Relaxed point defects in MoTe2As2 (P3)

Each is one defect in a periodic cell, named by the atoms that it adds and removes. Nearby atoms may have rearranged, and its site needn't be the most stable one. Unless it was free, the lattice is the bulk crystal's, which may come from another functional.

One interstitial As atom (As43Mo21Te42, charge +3), relaxed in r2SCAN+rVV10:
106
Lattice="9.3962 0 -12.4373 -4.6981 8.1373 -12.4373 4.6981 8.1373 12.4373" pbc="T T T"
Mo 4.698 8.136 -24.853
As 4.703 8.138 -19.92
As 5.323 6.347 -18.339
As 2.837 8.501 -18.332
As 5.949 9.577 -18.33
As 4.71 8.137 -16.366
Te 6.703 3.084 -14.235
Te 6.054 6.585 -14.221
Te 2.672 7.741 -14.227
Te -0.683 8.93 -14.234
Te 5.366 10.091 -14.222
Te 8.075 12.402 -14.235
Mo 5.33 4.637 -12.458
Mo 2.026 5.783 -12.456
Mo 8.078 7 -12.455
Mo 1.353 9.337 -12.457
Mo 7.414 10.432 -12.46
Mo 3.991 11.63 -12.454
Mo 8.703 3.512 -12.436
Mo -1.313 6.98 -12.438
Mo 4.695 8.139 -12.449
Mo 6.702 13.92 -12.438
Te 6.687 3.112 -10.658
Te 6.038 6.587 -10.672
Te 2.685 7.752 -10.669
Te -0.651 8.927 -10.66
Te 5.37 10.075 -10.672
Te 8.057 12.374 -10.66
Te 10.058 1.959 -10.645
Te 3.344 4.252 -10.647
Te 0.019 5.427 -10.64
Te 9.384 5.44 -10.637
Te -3.334 6.585 -10.644
Te 8.74 8.909 -10.646
Te 2.007 11.253 -10.646
Te 4.689 13.546 -10.639
Te 7.37 15.87 -10.643
As 4.694 8.13 -6.963
As 6.65 2.432 -6.866
As 0.673 3.497 -6.869
As 10.034 3.609 -6.886
As -1.89 5.777 -6.91
As 7.378 5.841 -6.852
As 1.382 6.95 -6.863
As 10.725 6.961 -6.854
As -1.203 9.292 -6.852
As 11.387 10.468 -6.854
As 5.352 11.601 -6.866
As 8.648 12.686 -6.857
As 2.703 13.939 -6.886
As 5.957 15.015 -6.885
As 3.375 1.169 -6.836
As 4.048 4.599 -6.836
As 8.08 9.314 -6.84
As 1.962 10.461 -6.84
As -0.677 12.751 -6.825
As -1.343 3.861 -5.459
As 8.039 3.91 -5.455
As 2.027 5.026 -5.463
As 5.336 6.238 -5.513
As -0.631 7.337 -5.462
As 8.725 7.38 -5.451
As 2.723 8.532 -5.515
As 6.022 9.649 -5.519
As 3.34 12.013 -5.481
As 4.689 2.698 -5.387
As 11.416 5.057 -5.429
As 9.413 10.847 -5.402
As -0.004 10.87 -5.372
As 6.674 13.152 -5.445
As 4.001 15.501 -5.447
Te 0.646 1.945 -1.773
Te 6.686 3.133 -1.822
Te 3.347 4.271 -1.794
Te 0.013 5.425 -1.802
Te 9.387 5.435 -1.798
Te 6.047 6.606 -1.779
Te 2.696 7.734 -1.779
Te 12.086 7.727 -1.775
Te -0.629 8.915 -1.825
Te 8.724 8.902 -1.794
Te 5.349 10.072 -1.78
Te 2.025 11.242 -1.795
Te 8.037 12.364 -1.823
Te 4.692 13.552 -1.802
Te 1.359 14.743 -1.776
Mo 2.68 2.335 -0.002
Mo 5.361 4.661 -0.003
Mo 2.007 5.81 0.011
Mo 8.055 6.972 0.011
Mo 4.698 8.135 0.016
Mo 1.354 9.299 -0.004
Mo 10.734 9.292 -0.002
Mo 7.378 10.451 -0.005
Mo 4.03 11.629 0.009
Mo 0.682 12.787 -0.002
Te 3.349 4.264 1.797
Te 6.036 6.587 1.811
Te 2.684 7.752 1.81
Te 8.728 8.909 1.796
Te 5.372 10.073 1.808
Te 2.017 11.243 1.793
As 4.695 8.133 5.473
As 5.366 6.234 6.904
As 2.715 8.526 6.914
As 6.014 9.664 6.915

One interstitial As atom (As43Mo21Te42, charge -1), relaxed in r2SCAN+rVV10:
106
Lattice="9.3962 0 -12.4373 -4.6981 8.1373 -12.4373 4.6981 8.1373 12.4373" pbc="T T T"
As 4.76 8.184 -19.363
As 5.365 6.178 -18.072
As 2.697 8.455 -18.018
As 6.114 9.546 -17.783
Te 6.674 3.085 -14.352
Te 6.006 6.59 -14.349
Te 2.651 7.726 -14.277
Te -0.667 8.888 -14.267
Te 5.343 10.102 -14.271
Te 8.066 12.412 -14.278
Mo 8.705 3.462 -12.596
Mo 8.037 7 -12.607
Mo 5.383 4.651 -12.521
Mo 2.001 5.813 -12.455
Mo -1.34 6.96 -12.455
Mo 4.682 8.125 -12.529
Mo 1.346 9.291 -12.471
Mo 7.398 10.45 -12.516
Mo 4.017 11.642 -12.468
Mo 6.709 13.933 -12.466
As 9.394 5.423 -11.19
Te 6.077 6.599 -10.752
Te 10.042 1.999 -10.723
Te 6.753 3.126 -10.737
Te 3.388 4.275 -10.683
Te -3.369 6.601 -10.668
Te 2.711 7.756 -10.679
Te -0.681 8.93 -10.695
Te 8.715 8.85 -10.736
Te 5.377 10.046 -10.719
Te 1.999 11.248 -10.687
Te 8.045 12.367 -10.697
Te 4.709 13.553 -10.652
Te 0.002 5.43 -10.64
Te 8.707 5.517 -8.711
As 2.695 13.95 -7.069
As 6.068 15.13 -7.075
As 3.424 1.222 -6.961
As -1.979 5.81 -6.972
As 1.991 10.451 -6.983
As 5.406 11.571 -7.017
As 8.761 12.723 -7.002
As 0.693 3.494 -6.944
As 1.376 6.959 -6.931
As -1.356 9.317 -6.863
As -0.697 12.779 -6.908
As 4.097 4.652 -6.756
As 4.749 8.071 -6.796
As 11.415 10.425 -6.836
As 6.776 2.414 -6.718
As 10.061 3.431 -6.672
As 10.723 7.016 -6.738
As 8.106 9.211 -6.733
As 7.382 5.774 -6.225
As 3.377 12.032 -5.67
As 6.719 13.195 -5.684
As 4.054 15.484 -5.677
As -1.317 3.902 -5.556
As -0.652 7.354 -5.562
As 2.662 8.564 -5.554
As 1.994 5.04 -5.513
As 6.037 9.736 -5.486
As 0.034 10.87 -5.526
As 9.409 10.899 -5.465
As 4.685 2.673 -5.403
As 11.467 5.058 -5.418
As 5.171 6.236 -5.185
As 8.854 7.456 -5.156
As 8.152 3.711 -5.103
Te 0.009 5.422 -1.956
Te 0.681 1.908 -1.896
Te 3.387 4.24 -1.894
Te 2.715 7.77 -1.869
Te -0.659 8.951 -1.921
Te 6.696 3.095 -1.814
Te 9.394 5.437 -1.82
Te 6.067 6.61 -1.775
Te 12.085 7.725 -1.82
Te 8.696 8.929 -1.804
Te 5.355 10.092 -1.789
Te 2.03 11.251 -1.824
Te 8.025 12.394 -1.825
Te 4.694 13.552 -1.818
Te 1.364 14.721 -1.827
Mo 0.023 0.01 -0.054
Mo 2.673 2.334 -0.075
Mo 2.045 5.81 -0.137
Mo 1.333 9.283 -0.071
Mo 10.74 9.314 -0.07
Mo 5.344 4.643 -0.039
Mo 8.077 6.978 -0.002
Mo 4.677 8.15 -0.016
Mo 7.371 10.463 -0.003
Mo 4.029 11.631 0
Mo 0.668 12.794 -0.033
Te 3.292 4.277 1.719
Te 2.631 7.703 1.739
Te 12.097 7.77 1.732
Te 6.022 6.587 1.765
Te 8.762 8.925 1.766
Te 5.36 10.065 1.8
Te 1.988 11.215 1.75
As 4.669 8.152 5.471
As 5.414 6.216 6.804
As 6.074 9.672 6.825
As 2.809 8.601 7.048

One interstitial As atom (As43Mo21Te42, charge -3), loosely relaxed in r2SCAN+rVV10:
106
Lattice="9.3962 0 -12.4373 -4.6981 8.1373 -12.4373 4.6981 8.1373 12.4373" pbc="T T T"
As 4.713 8.174 -19.498
As 6.022 9.892 -18.201
As 2.796 8.642 -18.025
As 5.43 6.414 -17.913
As 6.625 8.215 -16.439
Te 6.644 3.002 -14.21
Te 5.976 6.439 -14.189
Te 2.643 7.635 -14.244
Te -0.722 8.819 -14.248
Te 8.711 8.815 -14.212
Te 5.306 9.992 -14.238
Te 1.98 11.161 -14.236
Te 7.997 12.299 -14.239
Mo 1.3 9.207 -12.466
Mo 8.663 3.406 -12.427
Mo 5.3 4.509 -12.357
Mo 1.958 5.721 -12.418
Mo -1.387 6.876 -12.443
Mo 7.995 6.876 -12.431
Mo 4.644 8.043 -12.444
Mo 7.333 10.356 -12.445
Mo 3.971 11.555 -12.401
Mo 6.649 13.841 -12.425
Mo 9.341 16.173 -12.432
Te -0.706 8.813 -10.671
Te 1.944 11.143 -10.652
Te 10.018 1.84 -10.642
Te 6.674 2.988 -10.612
Te 3.268 4.158 -10.598
Te -0.052 5.348 -10.616
Te 9.332 5.345 -10.642
Te 5.974 6.5 -10.619
Te 2.637 7.676 -10.65
Te 8.673 8.812 -10.63
Te 5.323 9.977 -10.638
Te 8 12.29 -10.65
Te 4.653 13.47 -10.6
Te 7.343 15.775 -10.625
As 10.009 3.898 -7.345
As 1.475 7.055 -7.13
As 7.387 5.973 -6.952
As 4.734 8.289 -6.99
As -1.285 9.437 -7.027
As 8.686 12.821 -7.024
As 6.716 2.418 -6.927
As 0.693 3.611 -6.901
As 4.088 4.735 -6.892
As -1.94 5.982 -6.876
As 10.764 7.165 -6.913
As 8.137 9.453 -6.867
As 2.012 10.604 -6.914
As 5.393 11.762 -6.898
As 2.727 14.071 -6.889
As 6.073 15.227 -6.886
As 3.424 1.303 -6.838
As 11.452 10.635 -6.829
As 8.178 4.01 -5.718
As 11.385 5.123 -5.722
As 2.691 8.606 -5.652
As 2.041 5.226 -5.609
As 5.352 6.383 -5.567
As 6.08 9.816 -5.56
As -0.034 10.989 -5.581
As 6.779 13.292 -5.552
As 1.378 1.689 -5.516
As 4.786 2.839 -5.452
As -1.282 4.058 -5.491
As 8.743 7.458 -5.519
As -0.678 7.594 -5.476
As 9.419 11.047 -5.492
As 3.355 12.123 -5.511
As 4.061 15.614 -5.488
Te 0.59 1.85 -1.781
Te 3.291 4.173 -1.799
Te -0.066 5.343 -1.801
Te 9.343 5.33 -1.79
Te 6.002 6.5 -1.765
Te 12.02 7.635 -1.777
Te 2.632 7.658 -1.766
Te 8.671 8.821 -1.763
Te 5.304 9.981 -1.759
Te 1.967 11.129 -1.771
Te 8.004 12.291 -1.752
Te 4.656 13.459 -1.789
Te 1.297 14.629 -1.786
Mo 2.629 2.22 -0.013
Mo 5.305 4.552 0.001
Mo 1.947 5.715 0.007
Mo 8.016 6.87 0.028
Mo 4.649 8.037 0.029
Mo 10.698 9.193 0.024
Mo 7.314 10.357 0.035
Mo 3.977 11.54 0.03
Mo 0.617 12.694 -0.001
Mo 1.328 9.21 0.063
Te 3.284 4.148 1.788
Te 5.985 6.479 1.816
Te 2.648 7.637 1.833
Te 8.681 8.81 1.816
Te 5.305 9.974 1.831
Te 1.96 11.174 1.821
Te 1.293 14.633 1.798
As 4.094 4.789 5.446
As 4.72 8.289 5.536
As 5.38 6.334 6.879
As 2.737 8.697 6.958

One interstitial As atom (As43Mo21Te42, charge +2, atomic moments summing to 0.6 μB), loosely relaxed in r2SCAN+rVV10:
106
Lattice="9.3962 0 -12.4373 -4.6981 8.1373 -12.4373 4.6981 8.1373 12.4373" pbc="T T T"
As 4.782 8.129 -19.794
As 2.785 8.44 -18.383
As 5.41 6.254 -18.301
As 6.005 9.611 -18.194
As 4.168 7.944 -16.369
Te -0.699 8.95 -14.252
Te 6.704 3.109 -14.227
Te 6.054 6.596 -14.239
Te 5.389 10.127 -14.221
Te 8.067 12.416 -14.227
Te 2.663 7.78 -14.124
Mo 2.002 5.765 -12.455
Mo 9.392 0.024 -12.423
Mo 8.712 3.526 -12.426
Mo 5.338 4.671 -12.449
Mo -1.301 6.998 -12.445
Mo 8.06 6.992 -12.436
Mo 4.74 8.171 -12.429
Mo 1.303 9.388 -12.447
Mo 7.399 10.472 -12.426
Mo 4.016 11.632 -12.425
Mo 6.71 13.948 -12.422
Te 6.689 3.128 -10.653
Te -3.334 6.607 -10.654
Te 2.674 7.774 -10.693
Te 10.059 1.97 -10.637
Te 3.346 4.269 -10.639
Te 0.01 5.439 -10.631
Te 9.384 5.451 -10.62
Te 6.037 6.6 -10.641
Te -0.674 8.942 -10.646
Te 8.737 8.918 -10.634
Te 5.379 10.09 -10.623
Te 2.007 11.276 -10.626
Te 8.063 12.408 -10.639
Te 4.696 13.566 -10.622
As -1.867 5.749 -7.068
As -1.243 9.299 -6.952
As 5.943 14.971 -6.958
As 6.661 2.411 -6.867
As 0.713 3.457 -6.9
As 10.06 3.538 -6.949
As 1.394 6.948 -6.916
As 10.74 6.952 -6.856
As 4.715 8.114 -6.926
As 11.398 10.433 -6.89
As -0.66 12.744 -6.859
As 8.692 12.684 -6.926
As 3.39 1.144 -6.832
As 4.052 4.594 -6.834
As 7.393 5.81 -6.842
As 8.083 9.284 -6.827
As 2.004 10.455 -6.841
As 5.359 11.573 -6.84
As 2.69 13.908 -6.843
As -1.327 3.874 -5.56
As -0.66 7.328 -5.588
As 8.09 3.866 -5.479
As 2.015 5.028 -5.493
As 11.413 5.011 -5.483
As 5.355 6.208 -5.495
As 2.715 8.506 -5.519
As 6.043 9.634 -5.483
As 6.727 13.154 -5.496
As 4.037 15.474 -5.461
As 4.698 2.686 -5.394
As 8.742 7.351 -5.444
As -0.012 10.827 -5.444
As 9.427 10.851 -5.445
As 3.357 11.987 -5.443
Te 0.636 1.971 -1.782
Te 6.708 3.161 -1.808
Te 3.35 4.293 -1.786
Te 0.006 5.444 -1.795
Te 9.392 5.441 -1.779
Te 6.052 6.625 -1.773
Te 2.688 7.749 -1.772
Te 12.08 7.744 -1.776
Te -0.655 8.927 -1.794
Te 8.725 8.915 -1.79
Te 5.347 10.087 -1.771
Te 2.01 11.245 -1.793
Te 8.049 12.382 -1.822
Te 4.683 13.557 -1.818
Te 1.358 14.756 -1.775
Mo 2.67 2.34 -0.006
Mo 5.372 4.68 0.006
Mo 2.001 5.828 0.02
Mo 8.055 6.988 0.023
Mo 4.695 8.145 0.023
Mo 1.352 9.311 0.011
Mo 10.734 9.306 0.004
Mo 7.386 10.471 -0.001
Mo 4.017 11.65 0.01
Mo 0.678 12.798 0.002
Te 3.347 4.272 1.794
Te 6.036 6.605 1.824
Te 2.685 7.766 1.823
Te 12.075 7.76 1.806
Te 8.73 8.928 1.803
Te 5.369 10.09 1.805
Te 2.012 11.258 1.802
As 4.709 8.111 5.503
As 5.349 6.201 6.933
As 2.718 8.521 6.921
As 6.038 9.651 6.926

One interstitial As atom (As43Mo21Te42, charge -2, atomic moments summing to 0.6 μB), loosely relaxed in r2SCAN+rVV10:
106
Lattice="9.3962 0 -12.4373 -4.6981 8.1373 -12.4373 4.6981 8.1373 12.4373" pbc="T T T"
As 4.663 8.095 -19.619
As 6.066 9.789 -18.418
As 2.806 8.628 -18.076
As 5.4 6.403 -17.976
As 6.479 8.288 -16.473
Te 6.657 3.012 -14.224
Te 6 6.483 -14.2
Te 2.651 7.656 -14.247
Te -0.718 8.83 -14.244
Te 8.713 8.83 -14.202
Te 5.296 10.034 -14.214
Te 1.981 11.175 -14.222
Te 7.996 12.307 -14.228
Mo 1.307 9.215 -12.46
Mo 8.668 3.411 -12.425
Mo 5.311 4.535 -12.394
Mo 1.964 5.733 -12.432
Mo -1.384 6.877 -12.45
Mo 8.012 6.889 -12.419
Mo 4.65 8.066 -12.444
Mo 7.333 10.367 -12.429
Mo 3.967 11.576 -12.379
Mo 6.649 13.854 -12.418
Mo 9.346 16.181 -12.431
Te 2.643 7.679 -10.65
Te -0.708 8.812 -10.682
Te 10.02 1.846 -10.64
Te 6.665 3.009 -10.628
Te 3.282 4.174 -10.622
Te 9.339 5.342 -10.624
Te -0.043 5.354 -10.624
Te 5.977 6.509 -10.631
Te 8.68 8.823 -10.621
Te 5.321 9.989 -10.623
Te 1.938 11.149 -10.636
Te 8.004 12.305 -10.645
Te 4.654 13.491 -10.587
Te 7.341 15.795 -10.63
As 10.032 3.788 -7.185
As 1.445 7.056 -7.07
As -1.157 9.381 -7.081
As 7.406 5.956 -6.951
As 4.732 8.282 -6.98
As 8.664 12.778 -7.037
As 6.702 2.424 -6.941
As 0.7 3.611 -6.892
As 4.075 4.725 -6.89
As -1.947 5.952 -6.897
As 10.751 7.147 -6.905
As 8.133 9.443 -6.857
As 2.032 10.607 -6.881
As 5.387 11.755 -6.888
As 2.726 14.055 -6.877
As 6.052 15.213 -6.914
As 3.405 1.292 -6.848
As 11.436 10.618 -6.837
As 8.113 3.993 -5.65
As 11.411 5.145 -5.644
As 2.045 5.212 -5.575
As 5.376 6.361 -5.58
As 2.697 8.604 -5.618
As -0.03 10.963 -5.558
As 6.775 13.295 -5.559
As 1.369 1.676 -5.516
As 4.771 2.825 -5.461
As -1.292 4.04 -5.496
As 8.736 7.449 -5.502
As -0.693 7.558 -5.482
As 6.074 9.808 -5.549
As 9.415 11.032 -5.48
As 3.367 12.126 -5.479
As 4.058 15.613 -5.493
Te 0.596 1.856 -1.781
Te 3.297 4.183 -1.793
Te -0.052 5.349 -1.787
Te 9.341 5.341 -1.779
Te 6.001 6.508 -1.758
Te 12.023 7.642 -1.777
Te 2.636 7.66 -1.759
Te 8.673 8.826 -1.771
Te 5.306 9.985 -1.765
Te 1.969 11.137 -1.771
Te 8.005 12.303 -1.772
Te 4.66 13.466 -1.8
Te 1.297 14.636 -1.79
Mo 2.63 2.232 -0.011
Mo 5.304 4.563 0.013
Mo 1.956 5.72 0.021
Mo 8.016 6.884 0.033
Mo 4.651 8.048 0.033
Mo 10.698 9.209 0.013
Mo 7.321 10.369 0.022
Mo 3.983 11.548 0.022
Mo 0.621 12.703 0
Mo 1.325 9.216 0.059
Te 3.287 4.152 1.799
Te 5.988 6.492 1.823
Te 2.652 7.651 1.836
Te 8.684 8.828 1.811
Te 5.315 9.989 1.826
Te 1.967 11.181 1.816
Te 1.299 14.639 1.797
As 4.082 4.773 5.477
As 4.72 8.273 5.523
As 5.379 6.328 6.889
As 2.727 8.67 6.939

One interstitial Te atom (As42Mo21Te43, charge +2), relaxed in r2SCAN+rVV10:
106
Lattice="9.3962 0 -12.4373 -4.6981 8.1373 -12.4373 4.6981 8.1373 12.4373" pbc="T T T"
As 4.761 8.09 -19.446
As 2.733 8.545 -18.081
As 5.933 9.722 -18.023
As 5.329 6.215 -17.936
Te 6.664 3.113 -14.294
Te 6.034 6.611 -14.285
Te 2.664 7.745 -14.291
Te -0.712 8.939 -14.259
Te 5.327 10.108 -14.277
Te 8.019 12.421 -14.286
Mo 8.674 3.493 -12.491
Mo 5.334 4.673 -12.503
Mo 1.971 5.808 -12.498
Mo -1.376 6.932 -12.5
Mo 8.037 6.986 -12.489
Mo 4.69 8.151 -12.501
Mo 1.361 9.323 -12.499
Mo 7.352 10.484 -12.49
Mo 3.987 11.644 -12.471
Mo 6.676 13.952 -12.483
Te -0.728 8.944 -10.84
Te 10 1.951 -10.687
Te 6.66 3.127 -10.71
Te 3.328 4.258 -10.709
Te -0.024 5.401 -10.703
Te 9.35 5.428 -10.68
Te 6.017 6.603 -10.7
Te 2.675 7.732 -10.73
Te 8.7 8.925 -10.7
Te 5.349 10.084 -10.69
Te 1.998 11.234 -10.653
Te 8.018 12.409 -10.692
Te 4.679 13.57 -10.665
Te 0.439 8.025 -8.287
As 10.797 6.954 -7.066
As 3.43 1.181 -6.975
As 6.736 2.328 -7.012
As 10.135 3.506 -7.031
As 7.406 5.825 -7.026
As 8.115 9.33 -6.991
As 6.085 15.092 -6.983
As 5.406 11.634 -6.855
As 8.806 12.766 -6.934
As 2.768 13.919 -6.877
As 0.718 3.539 -6.83
As 4.045 4.676 -6.847
As 4.682 8.156 -6.823
As -0.586 12.696 -6.849
As -1.881 5.822 -6.61
As 2.1 10.499 -6.581
As -1.172 9.195 -6.329
As 1.379 7.039 -5.945
As 8.103 3.884 -5.655
As 8.795 7.363 -5.662
As 11.425 5.066 -5.603
As 6.797 13.212 -5.552
As 4.101 15.545 -5.571
As 4.768 2.7 -5.547
As 5.47 6.203 -5.53
As 6.157 9.692 -5.532
As 9.452 10.833 -5.542
As -1.29 3.757 -5.387
As 2.149 4.825 -5.26
As 3.508 12.134 -5.343
As 0.102 10.974 -5.202
As 2.973 8.733 -5.102
As -0.841 7.251 -4.844
Te 0.61 1.962 -1.865
Te 6.689 3.124 -1.852
Te 8.694 8.907 -1.852
Te 8.02 12.395 -1.857
Te 4.675 13.557 -1.868
Te 1.319 14.733 -1.856
Te 3.346 4.293 -1.82
Te -0.013 5.43 -1.826
Te 9.363 5.436 -1.844
Te 6.023 6.588 -1.796
Te 2.657 7.727 -1.789
Te 12.051 7.751 -1.839
Te -0.682 8.943 -1.821
Te 5.332 10.067 -1.836
Te 1.984 11.248 -1.835
Mo 2.592 2.394 -0.061
Mo 10.707 9.316 -0.06
Mo 7.354 10.456 -0.054
Mo 4.006 11.625 -0.058
Mo 0.632 12.809 -0.054
Mo 5.346 4.632 -0.012
Mo 1.991 5.813 -0.009
Mo 8.044 6.976 -0.031
Mo 4.674 8.142 -0.022
Mo 1.325 9.309 -0.035
Te 12.061 7.768 1.733
Te 8.711 8.92 1.74
Te 1.983 11.263 1.734
Te 3.316 4.275 1.781
Te 6.022 6.589 1.769
Te 2.662 7.769 1.774
Te 5.347 10.084 1.758
Te 1.31 14.73 1.755
As 4.759 8.124 5.338
As 2.078 10.497 5.501
As 5.4 6.268 6.838
As 2.758 8.492 6.754
As 6.085 9.62 6.812
Mo 4.689 8.15 12.379

One interstitial Te atom (As42Mo21Te43, charge -2), loosely relaxed in r2SCAN+rVV10:
106
Lattice="9.3962 0 -12.4373 -4.6981 8.1373 -12.4373 4.6981 8.1373 12.4373" pbc="T T T"
As 4.889 7.989 -19.599
As 5.5 6.053 -18.2
As 6.169 9.513 -18.151
As 2.902 8.338 -18.097
Te 6.644 3.198 -14.264
Te 3.296 4.347 -14.27
Te 5.975 6.683 -14.278
Te 2.616 7.834 -14.283
Te -0.766 9.022 -14.265
Te 8.647 8.99 -14.292
Te 5.284 10.172 -14.297
Te 7.983 12.491 -14.305
Mo 9.323 0.104 -12.467
Mo 8.648 3.586 -12.451
Mo 5.299 4.751 -12.474
Mo 1.947 5.904 -12.482
Mo -1.398 7.065 -12.469
Mo 7.982 7.062 -12.477
Mo 4.631 8.235 -12.489
Mo 1.277 9.402 -12.505
Mo 7.304 10.553 -12.508
Mo 3.949 11.722 -12.496
Mo 6.643 14.043 -12.511
Te 9.99 2.023 -10.663
Te 6.626 3.202 -10.67
Te 3.276 4.361 -10.686
Te -0.059 5.508 -10.683
Te 9.327 5.529 -10.663
Te -3.427 6.674 -10.687
Te 5.964 6.692 -10.68
Te 2.618 7.86 -10.696
Te -0.724 9.012 -10.703
Te 8.655 9.017 -10.71
Te 5.297 10.176 -10.696
Te 1.942 11.333 -10.688
Te 7.965 12.491 -10.72
Te 4.643 13.655 -10.711
Te 2.749 13.762 -7.668
As -1.857 5.639 -7.102
As 1.461 6.784 -7.069
As 0.848 3.197 -6.983
As 10.147 3.324 -7.044
As 4.158 4.427 -6.989
As 7.519 5.619 -6.981
As 4.854 7.981 -6.999
As 8.201 9.108 -6.952
As -1.125 9.199 -6.968
As 8.81 12.594 -7.036
As 6.784 2.145 -6.913
As 10.863 6.778 -6.932
As 6.049 14.963 -6.883
As -0.495 12.659 -6.772
As 2.277 10.407 -6.659
As 5.361 11.462 -6.742
As -1.216 3.689 -5.711
As 2.119 4.863 -5.666
As 5.48 6.024 -5.652
As -0.542 7.176 -5.677
As 8.193 3.687 -5.608
As 8.842 7.18 -5.582
As 2.833 8.239 -5.592
As 9.526 10.719 -5.619
As 6.872 13.047 -5.576
As 4.83 2.599 -5.457
As 11.464 4.821 -5.548
As 6.202 9.449 -5.536
As 0.125 10.683 -5.437
As 2.767 13.787 -5.109
As 4.648 15.655 -5.01
As 3.735 11.362 -4.929
Te 6.638 3.202 -1.863
Te 9.322 5.521 -1.862
Te 0.58 2.053 -1.816
Te 3.278 4.357 -1.833
Te -0.073 5.507 -1.83
Te 5.975 6.687 -1.848
Te 2.599 7.832 -1.839
Te 12.013 7.857 -1.833
Te 8.663 9.014 -1.842
Te 5.315 10.17 -1.826
Te 1.939 11.338 -1.844
Te 4.634 13.647 -1.829
Te 1.288 14.85 -1.811
Mo 5.301 4.741 -0.052
Mo 7.991 7.071 -0.054
Mo 4.617 8.231 -0.064
Mo 1.267 9.396 -0.058
Mo 0.589 12.89 -0.062
Mo 2.598 2.43 -0.026
Mo 1.938 5.907 -0.03
Mo 10.666 9.396 -0.029
Mo 7.321 10.548 -0.029
Mo 3.958 11.714 -0.045
Te 5.963 6.693 1.723
Te 5.291 10.149 1.748
Te 1.931 11.347 1.728
Te 3.29 4.366 1.764
Te 12.007 7.831 1.759
Te 2.615 7.859 1.752
Te 8.655 8.994 1.769
As 2.07 10.297 5.374
As 4.839 7.826 5.669
As 8.248 8.98 5.791
As 2.725 8.42 6.845
As 6.137 9.48 6.988
As 4.816 6.118 7.403

One interstitial Te atom (As42Mo21Te43, charge -4), loosely relaxed in r2SCAN+rVV10:
106
Lattice="9.3962 0 -12.4373 -4.6981 8.1373 -12.4373 4.6981 8.1373 12.4373" pbc="T T T"
As 4.717 8.217 -19.404
As 5.393 6.261 -18.06
As 6.125 9.694 -17.987
As 2.782 8.533 -17.867
Te 5.381 10.858 -14.881
Te 8.203 12.766 -14.478
Te 5.648 5.811 -14.369
Te 1.988 11.175 -14.272
Te 2.675 7.608 -14.161
Te -0.699 8.885 -14.196
Te 6.668 2.975 -13.934
Te 6.635 8.371 -13.946
Mo 7.506 10.75 -12.949
Mo 4.063 11.79 -12.648
Mo 1.325 9.24 -12.451
Mo 6.768 13.982 -12.47
Mo 9.408 0.058 -12.342
Mo 8.809 3.435 -12.302
Mo 1.909 5.725 -12.255
Mo 7.415 6.337 -12.34
Mo -1.327 6.981 -12.343
Mo 4.683 7.425 -12.347
Mo 5.074 4.439 -12.132
Te 8.571 8.728 -11.257
Te 5.435 9.908 -11.191
Te 2.156 11.191 -10.758
Te 8.017 12.245 -10.796
Te 4.751 13.486 -10.669
Te 9.369 5.461 -10.599
Te -0.627 8.935 -10.61
Te 10.117 1.931 -10.501
Te 6.735 2.992 -10.486
Te -0.1 5.427 -10.469
Te 2.653 7.746 -10.548
Te 7.431 15.778 -10.532
Te 3.092 4.112 -10.358
Te 5.803 6.279 -10.22
As 8.124 9.326 -7.074
As 2.052 10.495 -7.054
As 5.441 11.677 -7.128
As 10.764 7.029 -6.967
As 4.734 8.16 -7.031
As -1.273 9.334 -6.956
As 8.797 12.848 -7.048
As 2.76 14.048 -7.007
As -1.936 5.838 -6.913
As 1.398 6.974 -6.861
As 6.08 15.219 -6.878
As 0.738 3.548 -6.754
As 10.068 3.532 -6.838
As 7.442 5.815 -6.835
As 3.443 1.258 -6.72
As 6.731 2.4 -6.656
As 4.08 4.642 -6.7
As 6.098 9.761 -5.712
As 9.42 10.902 -5.655
As 3.44 12.054 -5.717
As 6.769 13.182 -5.661
As 11.484 5.118 -5.571
As 8.773 7.479 -5.565
As 2.756 8.626 -5.601
As 0.062 10.971 -5.642
As 5.422 6.338 -5.496
As -0.635 7.424 -5.51
As 4.062 15.498 -5.464
As -1.335 3.929 -5.448
As 2.051 5.124 -5.353
As 8.134 3.968 -5.337
As 4.738 2.762 -5.225
Te -0.181 9.429 -2.421
Te 3.337 4.21 -1.784
Te 9.399 5.7 -1.834
Te 2.733 7.65 -1.836
Te 2.144 11.403 -1.85
Te 0.636 1.983 -1.745
Te -0.092 5.488 -1.688
Te 6.051 6.569 -1.695
Te 12.089 7.864 -1.698
Te 4.69 13.562 -1.685
Te 1.389 14.853 -1.725
Te 8.675 8.941 -1.606
Te 5.293 10.028 -1.634
Te 7.814 12.195 -1.56
Mo 1.471 9.376 -0.192
Mo 2.651 2.29 0.042
Mo 5.36 4.571 0
Mo 2.057 5.791 0.006
Mo 0.667 12.846 -0.05
Mo 8.043 6.994 0.129
Mo 4.616 8.061 0.074
Mo 3.982 11.669 0.132
Mo 10.698 9.177 0.217
Mo 7.233 10.326 0.247
Te 3.354 4.231 1.806
Te 2.536 7.758 1.773
Te 1.871 11.199 1.762
Te 1.316 14.707 1.84
Te 5.971 6.491 1.852
Te 8.672 8.805 2.023
Te 5.173 9.967 1.952
As 4.054 4.758 5.392
As 4.773 8.198 5.487
As 2.112 10.516 5.503
As 5.434 6.232 6.822
As 2.735 8.559 6.863
As 6.053 9.694 7.006
